Relaxed point defects in Sn2GeSi (I-42d)

Each is one defect in a periodic cell, named by the atoms that it adds and removes. Nearby atoms may have rearranged, and its site needn't be the most stable one. Unless it was free, the lattice is the bulk crystal's, which may come from another functional.

One interstitial H atom (Ge12HSi12Sn24, charge +1), loosely relaxed in HSE06:
49
Lattice="3.0347 -9.1042 -6.0695 3.0347 9.1042 -6.0695 9.1042 -3.0347 6.0695" pbc="T T T"
Ge 6.046 -3.075 -9.124
Sn 4.265 1.766 -7.904
Sn 4.556 -4.635 -7.588
Sn 7.609 -1.549 -7.639
H 5.133 0.594 -6.578
Si 6.082 -6.099 -6.076
Ge 3.054 -3.058 -6.096
Ge 9.085 -3.08 -6.087
Ge 9.126 2.983 -6.06
Si 6.251 -0.23 -5.861
Sn 4.604 -7.639 -4.581
Sn 13.633 -4.582 -4.584
Sn 10.618 -1.525 -4.602
Sn 4.605 4.548 -4.551
Sn 7.565 -4.607 -4.539
Sn 4.578 -1.641 -4.462
Sn 7.594 1.512 -4.485
Ge 3.113 -6.03 -3.108
Si 12.076 -3.096 -3.12
Si 6.083 -9.127 -3.048
Ge 9.131 -6.111 -3.041
Si 6.1 -3.121 -2.992
Ge 3.055 -0.033 -3.028
Ge 9.12 -0.044 -3.009
Si 6.056 3.014 -3.032
Ge 9.109 6.043 -3.04
Sn 10.628 -10.615 -1.531
Sn 7.597 -7.653 -1.524
Sn 4.57 -4.554 -1.461
Sn 10.614 -4.541 -1.507
Sn 1.518 -1.584 -1.523
Sn 7.584 -1.587 -1.497
Sn 4.561 1.521 -1.507
Sn 10.596 1.57 -1.527
Sn 7.579 4.497 -1.525
Si 9.113 -9.137 -0.024
Si 9.102 -3.068 -0.002
Si 3.042 -3.047 -0.006
Ge 6.077 -0.025 0.001
Ge 12.077 0.046 0.038
Si 9.082 3.024 -0.009
Sn 10.575 -7.591 1.481
Sn 7.621 -4.58 1.524
Sn 10.591 -1.579 1.523
Sn 4.528 -1.546 1.52
Sn 7.639 1.477 1.517
Si 9.112 -6.092 3.021
Si 9.122 -0.041 3.021
Ge 9.107 -3.061 6.044

One interstitial H atom (Ge12HSi12Sn24, atomic moments summing to 0.4 μB), loosely relaxed in HSE06:
49
Lattice="3.0347 -9.1042 -6.0695 3.0347 9.1042 -6.0695 9.1042 -3.0347 6.0695" pbc="T T T"
Ge 6.062 -3.069 -9.127
Si 9.102 -0.037 -9.111
Sn 4.175 1.831 -7.952
Sn 4.557 -4.613 -7.583
Sn 7.604 -1.553 -7.608
H 5.303 0.649 -6.68
Si 6.069 -6.104 -6.072
Ge 9.075 -3.08 -6.085
Ge 3.051 -3.031 -6.092
Si 12.144 -0.034 -6.088
Si 6.072 6.036 -6.075
Ge 9.116 2.972 -6.05
Si 6.26 -0.223 -5.869
Sn 4.586 -7.647 -4.573
Sn 13.614 -4.594 -4.572
Sn 10.62 -1.53 -4.598
Sn 7.549 -4.599 -4.541
Sn 4.605 -1.626 -4.472
Sn 7.609 1.482 -4.473
Sn 4.609 4.523 -4.543
Ge 3.077 -6.039 -3.112
Si 12.07 -3.083 -3.135
Ge 9.116 -6.104 -3.034
Si 6.089 -3.12 -2.979
Ge 3.065 -0.034 -3.029
Ge 9.144 -0.044 -2.994
Si 6.082 3.004 -3.034
Si 12.149 2.998 -3.041
Ge 9.102 6.031 -3.044
Sn 10.619 -10.619 -1.529
Sn 7.589 -7.663 -1.523
Sn 4.558 -4.58 -1.469
Sn 10.626 -4.529 -1.524
Sn 1.523 -1.588 -1.525
Sn 7.591 -1.589 -1.499
Sn 4.564 1.529 -1.506
Sn 10.606 1.572 -1.502
Sn 7.575 4.495 -1.509
Si 9.109 -3.072 0.002
Ge 6.077 -0.029 0.005
Ge 12.073 0.052 0.042
Si 9.071 3.025 -0.014
Ge 12.129 6.027 -0.023
Sn 10.583 -7.591 1.478
Sn 7.626 -4.592 1.523
Sn 4.517 -1.552 1.518
Sn 10.591 -1.572 1.528
Sn 7.633 1.484 1.524
Si 9.12 -0.034 3.034

One interstitial H atom (Ge12HSi12Sn24, charge -1), loosely relaxed in HSE06:
49
Lattice="3.0347 -9.1042 -6.0695 3.0347 9.1042 -6.0695 9.1042 -3.0347 6.0695" pbc="T T T"
Ge 6.09 -3.001 -9.077
Sn 4.545 -4.588 -7.613
Sn 7.635 -1.5 -7.558
Sn 4.58 1.469 -7.571
Ge 9.183 -3.095 -6.152
Si 6.072 -6.05 -6.087
Si 6.098 -0.011 -6.084
Ge 3.051 3.022 -6.1
Ge 9.092 3.04 -6.066
Si 6.051 6.064 -6.069
Sn 4.598 -7.57 -4.56
Sn 7.556 -4.501 -4.586
Sn 4.577 -1.496 -4.559
Sn 10.627 -1.521 -4.578
Sn 13.653 -4.492 -4.493
Sn 7.497 1.557 -4.54
Sn 4.558 4.553 -4.541
Si 6.061 -3.018 -3.051
Ge 3.007 0.016 -3.051
Ge 9.077 0.013 -3.087
Si 6.07 -9.101 -3.043
Ge 3.035 -6.063 -3.046
Ge 9.067 -6.034 -3.045
Si 12.129 -2.986 -3.036
Si 6.09 3.114 -3.003
Ge 9.026 6.017 -2.987
Sn 10.671 1.493 -1.614
Sn 4.543 1.585 -1.56
Sn 10.598 -10.617 -1.53
Sn 7.578 -7.611 -1.515
Sn 4.548 -4.505 -1.518
Sn 10.62 -4.501 -1.53
Sn 1.504 -1.554 -1.517
Sn 7.575 -1.531 -1.526
Sn 7.767 4.298 -1.339
Ge 12.137 -12.121 -0.001
Si 9.103 -9.108 -0.015
Ge 12.148 -6.061 -0.025
Si 9.091 -3.024 -0.02
Ge 6.008 -0.006 -0.03
Si 9.535 2.598 0.398
H 10.478 1.684 1.304
Sn 10.589 -7.579 1.495
Sn 7.588 -4.512 1.519
Sn 4.508 -1.54 1.529
Sn 10.564 -1.492 1.499
Sn 7.526 1.467 1.548
Si 9.105 -6.048 2.984
Si 9.063 -0.014 3.039
